Relaxed surfaces of LiTaGeO5 (P21/c)

Miller indices refer to the conventional cell with roughly a = 7.6 Å, b = 8.1 Å, c = 7.5 Å, beta = 119.5°. A slab's termination, or an adsorbate's site, needn't be the most stable one. Unless it was free, the lattice is the bulk crystal's, which may come from another functional.

A (011) slab (12 Ge, 12 Li, 60 O and 12 Ta atoms), relaxed in r2SCAN:
96
Lattice="7.6112 0 0 3.7441 10.3837 0 0 0 31.6276" pbc="T T F"
Li 10.381 10.029 7.519
O 7.283 1.426 7.658
Li 5.561 1.794 7.971
O 4.863 0.113 8.198
O 3.49 8.582 8.281
O 1.499 3.411 8.528
O 2.321 0.637 8.715
Ge 0.943 1.68 8.732
O 9.666 6.485 9.592
Ta 7.53 10.098 9.61
Ge 10.397 8.157 9.728
Ta 2.015 4.648 9.833
O 6.477 8.564 10.203
O 3.735 4.149 10.267
O 8.072 1.624 10.449
O 9.105 9.132 10.449
O 3.766 0.912 11.088
O 5.602 6.026 11.145
O 6.038 3.214 11.232
O 3.853 8.226 11.183
O 8.615 4.286 11.285
Ge 4.928 4.479 11.53
Ta 5.677 7.842 11.759
Li 10.183 9.666 11.981
Ta 7.623 2.47 12.076
Ge 2.924 0.764 12.623
Li 8.211 5.437 12.711
O 7.387 7.243 12.708
O 1.819 2.105 12.843
O 5.893 9.595 12.817
O 6.745 1.078 12.926
O 4.123 4.503 13.075
O 7.376 3.898 13.527
O 4.759 7.283 13.552
O 9.279 9.251 13.643
O 9.685 6.383 13.742
O 4.062 1.225 13.864
Ge 8.543 7.704 13.924
Li 3.122 3.021 14.036
Ta 3.865 5.934 14.506
Li 5.005 8.955 14.535
Ta 5.747 0.564 14.69
Ge 6.672 3.911 15.116
O 11.289 10.313 15.259
O 6.02 2.326 15.434
O 2.852 4.37 15.404
O 5.51 5.189 15.38
O 7.883 7.67 15.546
O 3.595 7.012 16.082
O 1.714 1.972 16.194
O 5.968 9.493 16.248
O 8.626 10.312 16.224
O 7.801 4.368 16.368
Ge 1.062 0.387 16.512
Ta 1.988 3.734 16.937
Li 6.473 5.726 17.092
Ta 7.613 8.748 17.122
Li 4.612 1.277 17.591
Ge 2.936 6.978 17.703
O 3.673 3.072 17.764
O 9.405 8.299 17.886
O 2.2 5.43 17.985
O 0.358 0.4 18.101
O 6.719 7.399 18.076
O 7.356 10.178 18.553
O 8.601 3.22 18.702
O 5.916 2.193 18.784
O 5.585 5.087 18.811
O 4.092 7.438 18.92
Li 10.879 9.245 18.917
Ge 4.811 3.534 19.004
Ta 7.722 1.827 19.552
Li 8.907 5.015 19.647
Ta 5.802 6.839 19.869
Ge 6.55 10.203 20.098
O 6.731 0.012 20.343
O 1.697 1.084 20.395
O 7.625 6.455 20.444
O 3.968 3.386 20.54
O 5.876 8.655 20.483
O 7.273 2.673 21.179
O 2.373 5.55 21.179
O 3.999 0.149 21.361
O 5.001 6.118 21.425
Ta 9.463 10.034 21.795
Ge 8.692 6.524 21.899
Ta 3.948 4.584 22.017
O 9.423 8.196 22.035
Ge 6.791 2.618 22.895
O 5.413 3.66 22.913
O 6.235 0.887 23.1
O 7.988 6.1 23.346
O 2.871 4.185 23.43
Li 2.173 2.504 23.656
O 8.062 2.871 23.97
Li 8.708 4.652 24.109

A (11-1) slab (12 Ge, 12 Li, 60 O and 12 Ta atoms), relaxed in r2SCAN with the first 58 atoms held:
96
Lattice="7.5966 0 0 -3.722 10.3916 0 0 0 32.0037" pbc="T T F"
O -0.766 5.147 11.705
O 1.176 10.338 11.702
O 0.718 7.505 11.764
O 6.46 2.253 11.857
O 2.579 2.47 11.895
O 4.599 7.586 11.969
O 1.911 5.126 12.543
O 3.825 10.327 12.535
O 4.56 4.312 12.724
O -1.095 9.512 12.728
Li -2.066 6.081 12.933
Li 3.927 0.514 13.39
Li -0.205 1.617 13.528
Ta 2.855 3.575 13.454
Ta -2.855 8.948 13.464
Li 2.066 6.442 13.985
O 1.095 3.011 14.19
O 3.037 8.211 14.194
O 3.772 2.196 14.383
O -1.911 7.397 14.376
O 2.997 4.937 14.949
O -2.579 10.053 15.024
O 1.136 10.27 15.061
O 6.421 2.185 15.216
O -0.718 5.018 15.154
O 0.766 7.376 15.213
Ge 1.867 8.721 15.387
Ge -0.006 3.457 15.471
Ta -0.994 6.771 15.917
Ta 4.716 1.622 16.087
Ge 3.728 4.936 16.532
Ge -1.867 10.063 16.617
O 2.956 1.017 16.791
O 4.44 3.375 16.85
O 4.898 6.208 16.787
O -1.136 8.514 16.942
O 2.579 8.731 16.98
O 0.725 3.456 17.054
O 5.633 0.995 17.628
O -0.05 6.197 17.621
O 0.685 0.182 17.81
O 2.627 5.382 17.814
Li 1.656 1.951 18.019
Ta 0.867 4.817 18.55
Li 3.927 6.775 18.476
Ta 2.855 9.837 18.539
Li -0.205 7.879 18.613
Li 5.788 2.312 19.07
O -0.838 4.081 19.28
O 1.095 9.272 19.275
O 1.811 3.267 19.461
O 3.772 8.457 19.468
O 6.719 0.807 20.035
O 1.143 5.923 20.109
O 4.858 6.14 20.147
O 3.004 0.888 20.239
O 4.488 3.246 20.298
O -1.176 8.446 20.302
O 5.043 3.571 7.295
Li 5.161 5.428 8.164
Ta 4.674 2.6 8.73
O 2.837 2.265 8.96
O 5.068 6.976 9.078
O 5.786 1.175 9.227
Li -2.268 9.85 9.292
O -0.691 9.239 9.822
O 5.023 3.918 10.001
O 1.007 4.049 10.074
O 2.56 6.406 10.142
O 3.369 9.138 10.066
O 0.74 1.101 10.155
Ge 1.741 2.491 10.322
Ge 4.001 7.445 10.285
Ta 6.588 0.392 10.863
Ta 1.054 5.746 11.084
Ge -0.063 9.069 11.357
Ge 5.774 3.799 11.594
Ge 5.545 4.594 20.41
Ge 0.063 9.716 20.647
Ta 2.668 2.647 20.919
Ta 4.73 8.001 21.141
Ge -0.279 0.948 21.718
Ge 1.981 5.902 21.682
O 2.982 7.292 21.848
O 1.162 1.987 21.861
O 2.715 4.343 21.93
O -3.369 9.647 21.938
O -1.301 4.475 22.003
O 0.691 9.545 22.182
Li 2.268 8.935 22.711
O -2.063 7.218 22.776
O 6.251 1.417 22.926
O 0.886 6.128 23.044
Ta -0.952 5.793 23.274
Li 6.157 2.965 23.84
O -1.321 4.822 24.708

A (110) slab (8 Ge, 8 Li, 40 O and 8 Ta atoms), relaxed in r2SCAN with the first 28 atoms held:
64
Lattice="7.5347 0 0 -3.7822 10.4256 0 0 0 23.7187" pbc="T T F"
O 6.572 1.142 9.651
O 4.701 6.365 9.663
O 1.456 0.092 10.508
O 4.307 0.105 10.548
O -0.57 5.281 10.503
O 2.282 5.317 10.524
O 4.704 2.876 10.816
O 2.81 8.081 10.817
O 0.937 2.805 10.874
Li 5.029 4.866 10.881
O -0.957 8.019 10.868
Li 2.461 10.079 10.881
Ge 0.86 4.527 11.156
Ge -0.904 9.742 11.158
Ge 4.627 2.812 12.56
Ge 2.863 8.027 12.563
Li 1.262 2.475 12.838
Li -1.306 7.688 12.838
O 2.786 9.749 12.844
O 0.913 4.472 12.902
O 4.68 4.534 12.851
O -0.981 9.678 12.902
O 3.198 2.023 13.171
O 6.049 2.036 13.21
O 1.441 7.236 13.195
O 4.293 7.273 13.216
O 0.933 0.986 14.068
O -0.978 6.189 14.056
O 0.866 0.432 7.671
O -0.973 5.644 7.661
O 4.67 0.262 7.816
O 2.778 5.483 7.803
Li 2.587 3.676 7.889
Li 1.231 8.894 7.873
O 5.127 3.116 8.026
Ge -0.977 3.999 7.999
O 3.137 8.335 8.027
Ge -2.961 9.212 7.988
O -1.488 8.372 8.12
O 0.509 3.181 8.155
O 2.754 2.012 8.92
O 0.883 7.249 8.937
Ta 4.626 1.463 9.133
Ta 2.807 6.592 9.2
Ta -0.937 6.873 9.309
Ta 0.899 1.571 9.397
Ta 6.606 0.557 14.322
Ta 4.66 5.681 14.41
Ta 0.916 5.961 14.519
Ta 2.879 0.665 14.586
O 4.751 0.116 14.799
O 2.84 5.305 14.782
O 5.211 4.182 15.599
O 3.215 9.373 15.563
Ge -0.851 3.342 15.731
O 0.586 4.218 15.691
Ge -2.835 8.554 15.72
O -1.404 9.438 15.693
Li 2.492 3.659 15.845
Li 1.136 8.878 15.83
O 2.836 1.866 15.902
O 0.945 7.07 15.916
O 6.639 1.696 16.048
O 4.696 6.91 16.057

A (001) slab (8 Ge, 8 Li, 40 O and 8 Ta atoms), relaxed in r2SCAN:
64
Lattice="7.6112 0 0 0 8.0664 0 0 0 28.002" pbc="T T F"
O 3.604 2.553 7.679
O 4.701 5.607 7.73
Li 6.561 1.533 7.826
O 0.637 2.224 7.823
Ge 3.953 4.14 8.327
O 5.949 8.05 8.593
Ta 2.022 2.137 8.942
O 2.433 4.203 9.178
Ta 5.751 6.41 9.211
O 1.798 0.223 9.384
O 5.313 4.035 9.57
O 7.546 6.117 9.908
O 3.585 1.9 10.42
Li 1.192 4.606 10.524
O 0.948 2.638 10.585
Ge 1.093 7.3 10.608
O 4.726 6.694 10.714
Ge 4.733 3.056 10.944
Li 4.594 0.499 11.164
O 2.155 6.141 11.383
O 5.975 1.99 11.525
O 0.352 0.174 11.893
O 4.144 4.178 12.132
Ta 0.199 2.15 12.236
Ta 3.787 6.038 12.495
O 7.512 4.024 12.727
O 3.704 8.007 12.84
O 1.853 2.115 13.335
O 5.634 6.168 13.284
Li 6.931 7.663 13.661
Ge 2.976 0.971 14.043
O 6.865 1.527 13.964
Ge 6.753 5.004 13.959
O 2.864 5.56 14.038
Li 2.798 3.63 14.341
O 4.096 2.135 14.718
O 0.265 6.148 14.667
O 6.025 3.974 15.162
O 2.218 8.057 15.275
Ta 5.943 2.005 15.507
Ta 1.919 6.184 15.766
O 5.585 0.145 15.87
O 1.766 4.207 16.109
O 3.754 6.023 16.477
O 7.575 2.108 16.619
Li 5.135 4.532 16.838
Ge 4.996 7.089 17.058
O 5.004 2.661 17.288
Ge 1.025 3.266 17.394
O 1.17 6.671 17.417
Li 0.926 0.572 17.478
O 6.144 5.933 17.582
O 2.184 2.084 18.094
O 4.417 0.002 18.432
O 0.32 4.257 18.618
O 7.296 0.17 18.824
Ta 3.978 2.377 18.791
Ta 0.096 6.17 19.06
O 3.781 4.016 19.409
Ge 5.776 0.107 19.675
Li 3.168 5.566 20.176
O 1.481 6.257 20.179
O 5.029 1.574 20.272
O 6.125 6.586 20.323

A (100) slab (8 Ge, 8 Li, 40 O and 8 Ta atoms), relaxed in r2SCAN with the first 28 atoms held:
64
Lattice="7.5347 0 0 0 8.0664 0 0 0 27.4364" pbc="T T F"
O 6.965 0.089 12.038
O 3.198 3.944 12.038
O 2.282 0.103 12.077
O 4.701 1.46 12.075
Ta 2.864 1.945 12.063
Ta 6.632 2.088 12.063
O 0.933 2.574 12.075
O 6.049 3.93 12.077
Li 1.262 4.505 12.067
Ge 4.627 4.941 12.065
Ge 0.86 7.158 12.065
Li 5.029 7.595 12.067
O 0.913 6.01 13.381
O 4.68 6.09 13.381
O 6.577 1.977 14.055
O 2.81 2.057 14.055
Li 6.229 0.472 15.369
Ge 2.863 0.908 15.371
Ge 6.63 3.125 15.371
Li 2.461 3.562 15.369
O 0.525 4.122 15.399
O 5.208 4.137 15.359
O 2.79 5.493 15.362
Ta 4.626 5.978 15.373
Ta 0.859 6.122 15.373
O 6.557 6.607 15.362
O 1.441 7.963 15.359
O 4.293 7.978 15.399
O 2.939 1.978 7.318
O 6.706 2.056 7.318
Li 2.316 0.39 7.837
Li 6.084 3.644 7.837
O 6.594 5.539 8.416
O 2.827 6.56 8.416
Ge 6.69 0.987 8.592
Ge 2.922 3.046 8.592
O 1.554 4.234 8.638
O 4.323 4.228 8.591
O 0.555 7.872 8.591
O 5.321 7.866 8.638
Ta 0.872 5.964 8.872
Ta 4.64 6.136 8.872
O 6.619 1.857 10.136
O 2.851 2.176 10.136
O 0.897 5.967 10.749
O 4.664 6.133 10.749
O 6.593 1.933 16.688
O 2.826 2.1 16.688
O 0.872 5.89 17.3
O 4.639 6.209 17.3
Ta 6.618 1.931 18.564
Ta 2.851 2.103 18.564
O 3.168 0.195 18.845
O 5.937 0.201 18.798
O 2.169 3.832 18.798
O 6.935 3.839 18.845
Ge 0.801 5.021 18.844
Ge 4.568 7.079 18.844
O 0.896 1.506 19.021
O 4.664 2.527 19.021
Li 5.174 4.423 19.6
Li 1.407 7.677 19.6
O 4.552 6.011 20.119
O 0.784 6.089 20.119

A (10-1) slab (8 Ge, 8 Li, 40 O and 8 Ta atoms), relaxed in r2SCAN:
64
Lattice="7.5966 0 0 0 8.0664 0 0 0 28.0118" pbc="T T F"
O 3.205 1.379 7.506
O 2.2 6.232 7.835
O 6.125 1.725 7.885
Ge 2.726 7.906 8.211
Li 0.237 1.536 8.376
Ta 4.651 1.82 8.879
O 1.128 0.029 9.038
O 4.183 7.867 9.182
O 4.814 3.75 9.339
Ta 0.971 6.01 9.356
O 1.222 4.115 9.536
O 6.666 5.954 9.732
O 3.044 1.934 10.274
Ge 5.56 4.766 10.512
O 5.682 1.356 10.598
Li 5.317 7.473 10.571
Ge 1.91 3.078 10.805
O 1.814 6.426 10.894
Li 2.013 0.411 10.991
O 0.711 1.935 11.381
O 4.499 5.871 11.363
O 6.414 3.877 11.763
O 2.467 4.076 12.116
Ta 6.523 1.902 12.176
Ta 2.921 5.878 12.591
O 3.112 7.877 12.706
O 6.837 0.073 12.799
O 4.892 2.053 13.319
Li 7.334 4.561 13.531
O 1.139 6.057 13.461
Ge 3.755 0.874 13.93
O 7.47 2.651 13.883
O 3.848 5.416 14.129
Ge 7.564 7.193 14.082
Li 3.985 3.505 14.481
O 2.583 2.009 14.551
O 6.427 6.013 14.693
O 4.481 7.994 15.213
O 0.61 0.19 15.306
Ta 0.801 2.188 15.421
Ta 4.796 6.164 15.835
O 1.255 3.99 15.896
O 4.905 4.19 16.249
O 6.82 2.195 16.648
O 3.011 6.131 16.631
Li 1.709 7.656 17.021
O 1.908 1.64 17.117
Ge 1.812 4.988 17.207
Li 6.001 0.593 17.441
O 5.637 6.71 17.414
Ge 5.759 3.301 17.5
O 0.678 6.132 17.738
O 4.652 2.112 18.28
O 2.5 3.951 18.475
Ta 2.751 2.057 18.656
O 6.505 4.317 18.673
O 7.136 0.199 18.83
O 2.594 8.038 18.974
Ta 6.667 6.247 19.132
Li 3.485 6.531 19.636
Ge 0.996 0.16 19.801
O 5.194 6.342 20.127
O 1.522 1.835 20.177
O 0.517 6.687 20.506

A (22-3) slab (20 Ge, 20 Li, 100 O and 20 Ta atoms), relaxed in r2SCAN with the first 74 atoms held:
160
Lattice="11.0905 0 0 0.559 17.1927 0 0 0 28.0175" pbc="T T F"
O 5.47 1.233 11.675
O 11.013 1.254 11.661
Ta 3.343 12.18 11.817
Ge 0.619 14.323 11.798
Ge 6.17 10.114 11.903
Ge 6.123 14.267 11.904
Ge 0.583 10.057 12.008
Ta 8.95 12.201 11.989
O 0.721 5.934 12.146
O 6.264 5.954 12.132
O 3.019 7.709 12.189
O 2.22 13.775 12.235
O 7.768 13.782 12.236
O 8.519 7.631 12.291
Li 1.444 2.248 12.392
O 10.496 13.258 12.46
O 4.927 13.192 12.578
O 0.653 15.836 12.671
O 6.192 15.837 12.666
Ta 10.04 0.248 12.945
Ta 4.347 0.141 12.967
Li 6.758 1.96 12.96
Li 8.189 15.621 12.952
O 3.204 1.745 13.241
O 8.754 1.744 13.246
O 10.02 4.389 13.334
O 4.451 4.323 13.452
Li 2.413 15.333 13.52
O 6.428 9.95 13.621
O 1.636 3.806 13.677
O 7.179 3.799 13.676
O 0.837 9.872 13.723
O 3.135 11.647 13.766
O 8.683 11.627 13.78
Ta 5.997 5.38 13.923
Ge 3.273 7.523 13.904
Ge 8.824 3.314 14.008
Ge 8.777 7.467 14.009
Ge 3.237 3.258 14.114
Ta 0.513 5.401 14.095
O 9.477 16.348 14.237
O 5.673 0.91 14.295
O 4.874 6.976 14.34
O 10.422 6.983 14.341
O 3.934 16.327 14.251
O 0.082 0.831 14.396
Li 4.657 12.641 14.498
O 2.059 6.458 14.566
O 7.581 6.393 14.683
O 3.307 9.036 14.777
O 8.846 9.038 14.772
Li 10.843 8.821 15.058
Ta 7.56 10.534 15.072
Ta 2.163 10.641 15.05
Li 9.971 12.353 15.065
O 6.417 12.138 15.346
O 0.877 12.137 15.351
O 2.143 14.782 15.44
Li 5.067 8.533 15.625
O 7.664 14.716 15.557
O 9.082 3.151 15.726
O 3.491 3.072 15.828
O 4.849 14.199 15.783
O 10.392 14.192 15.781
O 0.247 4.827 15.885
O 5.789 4.848 15.872
Ge 5.927 0.724 16.009
Ta 9.21 15.773 16.028
Ge 0.34 0.668 16.115
Ge 0.947 13.708 16.113
Ge 6.45 13.651 16.219
Ta 3.726 15.794 16.2
O 1.04 9.548 16.343
O 6.588 9.527 16.357
O 5.595 13.715 7.611
Li 7.392 14.52 8.169
O 1.209 2.949 8.6
O 6.745 3.119 8.668
O 3.542 15.633 8.806
Ta 4.566 14.07 9.004
O 8.713 15.334 9.043
O 4.237 0.904 9.117
Li 0.637 16.097 9.212
O 9.859 0.532 9.253
O 1.326 0.45 9.542
O 7.037 0.645 9.611
O 2.66 8.195 9.695
O 8.335 8.22 9.68
Ta 11.1 1.953 9.809
Ge 2.308 3.817 9.757
O 2.099 5.554 9.757
Ge 3.516 17.126 9.758
Ta 5.705 1.921 9.896
Ge 7.859 3.802 9.86
O 7.922 5.544 9.929
Ge 8.993 16.779 9.851
O 9.558 3.241 9.975
O 3.71 12.695 9.963
O 3.986 3.428 10.099
O 11.541 14.57 10.142
O 5.938 14.524 10.188
Li 9.758 9.102 10.335
Li 4.04 8.887 10.7
Ta 1.766 7.141 10.834
Ta 7.442 7.193 10.832
O 1.135 3.242 10.977
O 6.757 3.224 11.122
O 6.008 8.546 11.103
O 0.361 8.529 11.158
O 7.421 11.2 11.275
Li 5.148 4.391 11.404
O 10.132 10.745 11.429
O 1.851 11.07 11.382
Li 10.769 4.476 11.478
O 3.804 16.757 11.461
O 4.552 10.641 11.559
O 9.282 16.715 11.628
O 8.878 11.259 16.39
O 1.959 0.141 16.458
Li 6.832 6.306 16.54
O 7.469 0.037 16.588
Li 1.363 6.391 16.613
O 3.266 11.217 16.557
O 5.219 16.904 16.635
O 10.739 16.774 16.743
O 0.502 2.235 16.914
O 6.149 2.252 16.86
O 10.844 7.558 16.896
O 5.375 7.54 17.041
Ta 4.744 3.64 17.183
Ta 10.159 3.589 17.185
Li 2.471 1.895 17.318
Li 7.843 1.679 17.683
O 1.131 13.45 17.829
O 2.525 7.353 17.919
O 6.618 13.404 17.875
O 8.043 7.541 18.042
O 9.679 5.238 18.089
Ta 0.806 8.861 18.121
O 3.359 15.279 18.055
Ge 9.742 6.979 18.157
Ta 6.501 8.829 18.208
Ge 9.167 11.195 18.166
O 3.85 2.586 18.322
O 9.266 2.561 18.338
O 4.412 5.227 18.26
Ge 4.203 6.964 18.26
Ge 3.553 10.848 18.259
O 10.564 10.136 18.406
O 5.184 10.331 18.475
O 7.742 10.25 18.764
Li 6.433 11.877 18.806
O 2.274 9.878 18.9
O 9.447 12.64 18.974
Ta 2.504 13.904 19.013
O 3.528 12.341 19.211
O 10.856 7.663 19.349
O 5.302 7.832 19.417
Li 10.767 13.454 19.848
O 1.475 14.259 20.407

A (010) slab (8 Ge, 8 Li, 40 O and 8 Ta atoms), relaxed in r2SCAN with the first 30 atoms held:
64
Lattice="7.5347 0 0 -3.7822 6.605 0 0 0 30.4814" pbc="T T F"
Li 2.476 4.954 11.92
O 3.213 1.622 12.303
O 6.064 1.661 12.288
O -2.312 4.944 12.495
O 0.54 4.983 12.48
Li 1.277 1.651 12.863
Ge 4.642 1.65 13.3
O 2.805 4.946 13.851
Ta 4.641 4.957 14.336
O 0.951 0.341 14.362
O 0.928 2.966 14.368
O 4.695 2.966 14.448
O 4.719 0.341 14.454
Ta 0.874 4.957 14.48
O -0.963 4.946 14.965
Ge 0.875 1.65 15.516
Li 5.044 1.651 15.953
O 1.456 4.944 16.321
O 4.307 4.983 16.336
O -0.555 1.622 16.513
O 2.297 1.661 16.528
Li -1.291 4.954 16.896
Ge 2.878 4.955 17.333
O 4.715 1.659 17.884
Ta 2.879 1.648 18.369
O -0.942 3.639 18.401
O -0.966 6.264 18.395
Ta -0.888 1.648 18.513
O 2.825 3.639 18.481
O 2.801 6.264 18.487
Ge 0.829 0.526 7.846
Li 5.043 0.698 8.164
O 1.366 5.415 8.231
O 4.327 5.419 8.307
O 2.338 1.239 8.399
O -0.579 1.403 8.453
Li -0.319 4.915 8.902
Ge 2.76 5.103 9.172
O 4.74 1.64 9.837
O 2.793 3.58 10.055
Ta 2.88 1.624 10.305
O -0.834 3.615 10.336
O -0.855 6.239 10.347
Ta -0.902 1.631 10.481
O 2.819 6.239 10.535
O 0.984 1.62 10.892
Ge -0.892 4.937 11.504
O 0.943 1.66 18.854
Ge -0.933 4.957 19.509
Li 2.462 4.905 19.903
O 3.307 1.578 20.331
O 6.072 1.715 20.384
O -2.404 5.135 20.422
O 0.51 4.799 20.48
Ge 4.656 1.68 21.437
O 2.76 5.028 21.752
Ta 4.641 4.973 22.237
Ta 0.865 5.048 22.368
O 4.555 3.055 22.526
O 4.746 0.357 22.606
O -1.007 4.963 22.782
O -3.05 6.51 23.243
O 1.188 3.603 23.436
Li 1.004 1.739 23.461

A (12-1) slab (12 Ge, 12 Li, 60 O and 12 Ta atoms), relaxed in r2SCAN with the first 42 atoms held:
96
Lattice="7.5966 0 0 0.1526 15.3864 0 0 0 26.6132" pbc="T T F"
Li 5.53 4.232 11.033
O 5.011 13.062 10.992
O 3.772 0.086 11.117
O 1.095 0.919 11.205
O 1.176 8.657 11.278
O 6.573 15.187 11.9
O 6.502 7.538 11.974
Li 2.066 4.226 12.145
O 3.825 8.371 12.061
O 2.738 10.782 12.187
O 6.454 10.975 12.294
Ge 2.008 12.352 12.391
Ta 4.742 6.762 12.482
Ta 4.868 14.368 12.536
Ge 7.591 0.917 12.562
O 2.997 2.486 12.558
O 6.878 2.495 12.778
O 5.686 4.998 12.83
O 3.037 5.826 12.927
O 3.108 13.565 13
Li 0.205 8.635 13.059
O 0.766 4.701 13.613
Li 3.669 9.631 13.554
O 0.838 12.44 13.686
O 4.44 0.384 13.835
O 5.785 13.267 13.783
O 0.725 0.393 14.055
Ge 3.728 1.962 14.052
Ta 6.603 3.898 14.077
Ta 6.729 11.503 14.131
Ge 1.867 5.913 14.222
O 5.017 7.291 14.319
O 1.136 7.483 14.426
Li 1.808 14.04 14.468
O 7.646 9.894 14.552
O 4.969 10.727 14.639
O 4.898 3.078 14.713
O 2.699 9.608 15.335
O 2.627 1.96 15.408
O 7.547 2.793 15.496
O 6.46 5.204 15.621
Li 5.941 14.033 15.58
O 4.775 6.315 7.731
Li 6.35 7.034 7.796
O 1.273 13.244 8.002
O 2.251 5.348 8.614
O 3.724 1.848 8.94
Ge 3.739 6.319 9.037
O 6.233 0.672 9.08
O 6.686 3.645 9.224
O 7.449 6.663 9.216
O 2.081 10.566 9.301
Ta 0.994 12.095 9.282
Ge 5.515 2.181 9.364
O 3.053 7.928 9.416
O 6.761 11.643 9.415
Ta 0.753 4.707 9.536
Li 4.984 14.806 9.58
Li 7.726 15.286 10.071
O 4.642 10.215 10.227
O 1.739 3.356 10.346
O 4.454 5.921 10.638
Ta 2.952 9.377 10.588
Ta 2.965 1.751 10.737
Ge 0.195 7.27 10.826
Ge 5.681 11.468 10.791
O 4.81 2.627 10.927
O 1.336 13.018 10.894
O 0.865 5.627 11.19
O 3.009 12.638 15.423
O 6.508 0.252 15.686
O 2.539 5.248 15.719
Ge 5.79 6.797 15.822
Ge 3.679 10.995 15.788
Ta 0.757 1.128 15.877
Ta 0.922 8.889 16.025
O 7.017 12.344 15.975
O 2.135 14.91 16.267
O 6.829 8.051 16.386
Li 3.745 2.98 16.542
Li 6.487 3.46 17.033
Ta 3.121 13.559 17.077
Ge 5.803 0.698 17.249
O 4.71 6.622 17.198
O 0.822 10.338 17.198
Ta 2.88 6.171 17.332
O 1.794 7.7 17.312
O 4.022 11.602 17.397
O 4.785 14.621 17.389
O 5.086 2.207 17.533
Ge 0.135 11.946 17.576
O 7.594 1.031 17.674
O 1.623 12.918 17.999
O 2.602 5.021 18.611
Li 5.122 11.232 18.818
O 6.696 11.951 18.882

A (12-2) slab (16 Ge, 16 Li, 80 O and 16 Ta atoms), relaxed in r2SCAN with the first 66 atoms held:
128
Lattice="11.0381 0 0 -0.0202 13.2101 0 0 0 29.2961" pbc="T T F"
Ge 10.143 4.964 11.917
Ge 1.626 8.264 11.873
O 7.609 1.669 12.196
O 10.96 8.237 12.237
O 5.571 8.237 12.358
O 2.465 0.351 12.544
Li 10.177 11.569 12.509
O 2.453 2.976 12.561
O 2.522 6.956 12.607
O 2.502 9.581 12.616
Ta 2.383 11.573 12.576
Ta 2.498 4.968 12.674
O 10.334 1.672 12.896
O 4.967 1.672 13.038
O 8.412 8.275 12.956
Ge 5.951 4.966 13.157
Li 5.348 11.57 13.153
Ge 3.257 1.661 13.386
Li 3.84 8.268 13.39
O 4.241 4.955 13.505
O 9.912 4.955 13.647
O 0.775 11.563 13.587
Ta 6.71 1.66 13.869
O 6.686 10.257 13.927
O 6.665 12.882 13.936
O 6.754 3.652 13.982
O 6.742 6.277 13.999
Ta 6.804 8.265 13.967
Li 10.048 8.269 14.034
O 3.617 11.601 14.185
O 1.599 4.959 14.347
O 9.266 11.601 14.306
Ge 10.103 1.663 14.626
Ge 7.561 11.574 14.67
O 5.027 8.278 14.949
O 8.399 1.636 14.99
O 3.009 1.636 15.111
Li 7.616 4.968 15.262
Ta 10.86 4.972 15.329
O 10.922 6.96 15.297
O 10.91 9.585 15.314
O 10.999 0.355 15.36
O 10.978 2.98 15.369
Ta 10.955 11.577 15.427
O 7.753 8.282 15.649
O 5.851 1.674 15.709
O 2.385 8.282 15.791
Li 2.786 4.969 15.906
Ge 3.37 11.576 15.91
Li 1.278 1.667 16.144
Ge 0.675 8.271 16.139
O 9.252 4.962 16.34
O 1.659 11.565 16.259
O 7.33 11.565 16.4
Ta 4.128 8.269 16.622
Ta 4.243 1.665 16.72
O 4.124 3.656 16.68
O 4.104 6.281 16.689
O 4.173 10.261 16.735
Li 7.487 1.668 16.787
O 4.161 12.886 16.752
O 1.055 5 16.938
O 6.704 5 17.059
O 10.056 11.569 17.1
Ge 5 4.973 17.423
Ge 7.521 8.273 17.379
O 1.493 7.563 7.607
O 1.354 10.488 8.188
Li 10.545 0.101 8.509
O 1.436 0.158 8.647
Ta 0.8 8.755 8.7
O 9.485 11.812 8.684
Li 3.132 7.127 8.871
O 3.799 11.66 8.862
Ge 2.03 11.861 9.066
O 10.139 8.339 9.402
Li 1.134 1.502 9.825
O 10.311 1.559 9.796
O 4.465 6.614 9.947
O 5.173 9.197 9.92
Ta 5.106 10.989 10.047
O 6.851 11.68 9.994
O 1.935 8.312 10.141
Ge 8.654 11.627 10.123
O 7.412 7.819 10.365
Li 7.83 5.052 10.656
Ge 5.676 7.462 10.758
O 1.688 11.496 10.79
O 9.345 6.262 11.118
Ta 9.107 8.236 11.085
O 9.035 10.192 11.115
O 9.218 3.642 11.229
Ta 9.34 1.613 11.346
O 9.094 12.85 11.352
O 6.261 5.409 11.513
O 0.858 4.973 11.604
O 4.329 11.439 11.653
O 2.297 1.798 17.643
O 5.768 8.264 17.692
O 0.365 7.829 17.783
O 8.57 0.387 17.944
Ta 8.324 11.625 17.95
O 8.446 9.596 18.067
O 8.629 3.045 18.181
Ta 8.557 5.001 18.211
O 8.319 6.975 18.178
O 4.938 1.741 18.506
Ge 0.95 5.775 18.538
Li 9.834 8.185 18.64
O 10.252 5.418 18.931
Ge 9.011 1.611 19.173
Ta 1.52 2.248 19.249
O 4.691 4.925 19.155
O 10.814 1.557 19.302
O 2.161 6.623 19.349
O 1.453 4.04 19.376
Li 5.492 11.735 19.471
O 7.353 11.678 19.5
O 7.525 4.898 19.894
Ge 4.596 1.376 20.23
O 2.827 1.577 20.434
Li 3.494 6.11 20.425
O 8.179 1.425 20.612
Ta 5.826 4.482 20.596
O 5.19 13.079 20.649
Li 7.119 13.136 20.787
O 5.272 2.749 21.108
O 5.133 5.674 21.689
